Relaxed structures: Pnnm CuSe2(101) on Fm-3m CoSi2(110)

3 cells of CuSe2(101) on 6 of CoSi2(110), with [10-1] along [1-1-2]; the film is strained by +4.1% and −1.1% in the plane and −1.8% along its normal. The learned potential PET-MAD placed the film on the substrate, for up to three pairs of terminations. DFT then relaxed up to 6 Å on each side of the interface, with the rest of the substrate held and the rest of the film rigid, and the same atoms of each slab alone.

The interface (42 Co, 24 Cu, 48 Se and 84 Si atoms), relaxed in r2SCAN+rVV10:
198
Lattice="3.7533 5.3079 0 -15.0131 10.6159 0 0 0 38.4" pbc="T T F"
Co -0.004 0.003 7.454
Si -5.633 4.032 7.518
Si -1.88 4.032 7.518
Si 1.873 4.032 7.518
Co -7.511 5.311 7.454
Co -3.758 5.311 7.454
Co -0.005 5.311 7.454
Si -5.633 6.587 7.523
Si -1.879 6.587 7.523
Si 1.874 6.587 7.523
Si -13.14 9.34 7.518
Si -9.387 9.34 7.518
Si -5.633 9.34 7.518
Co -11.264 10.619 7.454
Co -7.511 10.619 7.454
Si -13.139 11.895 7.523
Si -9.386 11.895 7.523
Si -5.633 11.895 7.523
Si 0 1.322 9.297
Co -1.877 2.657 9.323
Co 1.876 2.657 9.323
Si -3.753 3.993 9.297
Si 0 3.993 9.297
Si -7.506 6.63 9.297
Si -3.753 6.63 9.297
Si 0 6.63 9.297
Co -9.384 7.964 9.323
Co -5.631 7.964 9.323
Co -1.877 7.964 9.323
Si -11.26 9.3 9.297
Si -7.507 9.3 9.297
Si -3.753 9.3 9.297
Si -11.26 11.938 9.297
Si -7.506 11.938 9.297
Co -9.384 13.272 9.323
Si -11.26 14.608 9.297
Co -0.002 0.001 11.164
Si -1.877 1.327 11.197
Si -5.63 3.987 11.199
Si -1.877 3.987 11.199
Si 1.876 3.987 11.199
Co -3.755 5.309 11.164
Co -0.002 5.309 11.164
Si -9.384 6.635 11.197
Si -5.63 6.635 11.197
Si -1.877 6.635 11.197
Si -13.137 9.294 11.199
Si -9.383 9.294 11.199
Si -5.63 9.294 11.199
Co -11.262 10.616 11.164
Co -7.509 10.616 11.164
Co -3.755 10.616 11.164
Si -13.137 11.943 11.197
Si -9.384 11.943 11.197
Si 0 1.327 13.048
Co -1.877 2.654 13.048
Co 1.877 2.654 13.048
Si -3.753 3.981 13.048
Si 0 3.981 13.048
Si -7.506 6.635 13.048
Si -3.753 6.635 13.048
Si 0 6.635 13.048
Co -9.383 7.962 13.048
Co -5.63 7.962 13.048
Co -1.877 7.962 13.048
Si -11.26 9.289 13.048
Si -7.506 9.289 13.048
Si -3.753 9.289 13.048
Si -11.26 11.943 13.048
Si -7.507 11.943 13.048
Co -9.383 13.27 13.048
Si -11.26 14.597 13.048
Si -1.861 1.341 14.945
Si -1.865 3.984 14.925
Si 1.887 3.987 14.936
Co -3.752 5.303 14.919
Co 0.01 5.314 14.929
Si -5.636 6.627 14.92
Si -1.869 6.631 14.927
Si -9.399 9.296 14.905
Si -5.638 9.274 14.924
Si -1.874 9.281 14.929
Co -15.001 10.625 14.932
Co -11.268 10.628 14.93
Co -7.514 10.611 14.927
Co -3.755 10.594 14.935
Si -9.384 11.946 14.924
Si -5.63 11.916 14.894
Si -9.386 14.59 14.937
Si -13.127 11.969 14.953
Co -9.39 7.93 16.744
Si 0.043 1.33 16.82
Co -1.853 2.68 16.829
Si -3.751 4.004 16.805
Si 0.029 4.039 16.84
Si -7.52 6.587 16.806
Si -3.758 6.621 16.769
Si 0.027 6.644 16.788
Co -5.658 7.943 16.82
Co -1.87 7.952 16.829
Si -11.269 9.293 16.789
Si -7.546 9.29 16.772
Si -3.763 9.285 16.805
Si -11.263 11.924 16.838
Si -7.511 11.896 16.82
Co -9.37 13.247 16.82
Si -11.216 14.639 16.838
Co 1.896 2.698 16.851
Si -9.428 9.296 18.502
Si -5.663 9.322 18.506
Si -1.758 1.34 18.63
Si -5.624 4.038 18.566
Si -1.866 4.104 18.555
Si 1.933 4.104 18.611
Si -5.648 6.597 18.585
Si -1.919 6.616 18.623
Si -9.389 6.652 18.593
Si -13.1 9.298 18.626
Si -9.393 11.895 18.611
Co -3.784 5.348 18.708
Co 0.088 5.427 18.718
Co -11.237 10.569 18.724
Co -14.911 10.668 18.736
Si -13.055 11.959 18.664
Co -7.519 10.533 18.806
Co -3.789 10.563 18.783
Cu -8.531 8.355 20.388
Cu -7.118 12.401 20.41
Se -1.397 2.821 20.512
Se -6.842 6.743 20.526
Se -9.402 13.237 20.518
Se -4.575 9.254 20.552
Se -12.781 13.379 20.612
Se -0.626 6.474 20.681
Cu 0.502 4.362 21.048
Se -3.62 5.488 20.99
Se -14.981 10.633 21.032
Se -11.111 10.636 21.035
Se -7.084 10.153 21.126
Cu -3.332 3.099 21.794
Cu -3.361 7.648 21.862
Se -10.209 8.576 22.067
Se -5.456 4.06 22.242
Cu -13.085 11.417 22.252
Se 0.624 4.5 23.473
Se -7.543 6.388 23.894
Se -9.287 11.582 23.898
Se -2.462 2.728 24.004
Se -4.341 8.045 24.007
Se 1.047 2.192 24.089
Se -12.579 9.827 24.066
Cu 2.549 5.98 24.533
Cu -11.605 12.185 24.549
Cu -7.394 13.108 24.517
Cu -6.015 4.37 24.574
Cu -1.589 5.075 24.574
Cu -6.732 8.624 24.599
Se -5.824 11.2 24.932
Se -3.961 5.941 25.019
Se -8.983 9.557 25.045
Se -10.94 14.692 25.004
Se -0.794 7.545 25.059
Se -1.135 4.662 26.926
Se 2.061 6.38 26.925
Se -6.139 8.201 26.926
Se -2.943 9.919 26.925
Se -11.144 11.739 26.926
Se -7.948 13.457 26.925
Cu 0.295 2.716 27.529
Cu -4.71 6.255 27.529
Cu -0.252 7.092 27.524
Cu -9.714 9.793 27.529
Cu -5.257 10.631 27.524
Cu -10.261 14.17 27.524
Se -3.23 4.251 27.904
Se 2.373 4.271 27.909
Se -8.235 7.789 27.904
Se -2.631 7.81 27.909
Se -13.239 11.328 27.904
Se -7.636 11.348 27.909
Se -0.374 2.976 30.03
Se -5.378 6.515 30.03
Se 0.217 6.541 30.028
Se -10.382 10.053 30.03
Se -4.787 10.08 30.028
Se -9.791 13.619 30.028
Cu -2.751 3.835 30.241
Cu 1.804 4.58 30.242
Cu -7.755 7.374 30.241
Cu -3.2 8.118 30.242
Cu -12.759 10.913 30.241
Cu -8.205 11.657 30.242
Se -0.044 0.841 30.994
Se -5.048 4.38 30.994
Se -1.907 6.14 30.992
Se -10.053 7.919 30.994
Se -6.911 9.679 30.992
Se -11.916 13.218 30.992

The strained slab of Pnnm CuSe2(101) alone (24 Cu and 48 Se atoms), relaxed in r2SCAN+rVV10:
72
Lattice="3.7533 5.3079 0 -15.0131 10.6159 0 0 0 23.04" pbc="T T F"
Se -0.642 2.597 6.534
Se -5.647 6.136 6.534
Se -0.022 6.139 6.534
Se -10.652 9.674 6.533
Se -5.026 9.679 6.535
Se -10.032 13.216 6.533
Cu -2.945 3.119 7.256
Cu 1.239 4.144 7.255
Cu -7.948 6.662 7.255
Cu -3.766 7.682 7.256
Cu -12.954 10.195 7.256
Cu -8.774 11.219 7.256
Se -0.313 0.464 7.509
Se -5.316 4.003 7.509
Se -2.143 5.741 7.51
Se -10.32 7.542 7.509
Se -7.147 9.278 7.509
Se -12.152 12.818 7.509
Se -2.463 2.746 9.609
Se 0.725 4.471 9.608
Se -7.467 6.284 9.608
Se -4.279 8.01 9.608
Se -12.472 9.823 9.608
Se -9.283 11.548 9.608
Cu -0.965 0.728 9.991
Cu -5.969 4.268 9.991
Cu -1.677 5.214 9.99
Cu -10.972 7.806 9.99
Cu -6.681 8.75 9.991
Cu -11.685 12.29 9.99
Se 0.986 2.364 10.602
Se -4.019 5.903 10.602
Se -0.785 7.596 10.6
Se -9.023 9.441 10.602
Se -5.789 11.135 10.6
Se -10.793 14.673 10.6
Se -1.151 4.609 12.452
Se 2.046 6.327 12.451
Se -6.155 8.148 12.452
Se -2.959 9.866 12.451
Se -11.159 11.687 12.452
Se -7.963 13.405 12.451
Cu -0.268 7.039 13.05
Cu -5.272 10.578 13.05
Cu -10.277 14.117 13.05
Cu 0.279 2.663 13.055
Cu -4.726 6.202 13.055
Cu -9.73 9.74 13.055
Se -3.246 4.198 13.43
Se 2.357 4.218 13.434
Se -8.251 7.736 13.43
Se -2.647 7.757 13.434
Se -13.255 11.275 13.43
Se -7.651 11.295 13.434
Se -0.389 2.923 15.555
Se -5.394 6.462 15.555
Se 0.202 6.488 15.554
Se -10.398 10 15.555
Se -4.803 10.027 15.554
Se -9.807 13.566 15.554
Cu -2.767 3.782 15.767
Cu 1.788 4.527 15.768
Cu -7.771 7.321 15.767
Cu -3.216 8.066 15.768
Cu -12.775 10.86 15.767
Cu -8.22 11.604 15.768
Se -0.06 0.788 16.52
Se -5.064 4.327 16.52
Se -1.923 6.087 16.518
Se -10.069 7.866 16.52
Se -6.927 9.626 16.518
Se -11.931 13.165 16.518
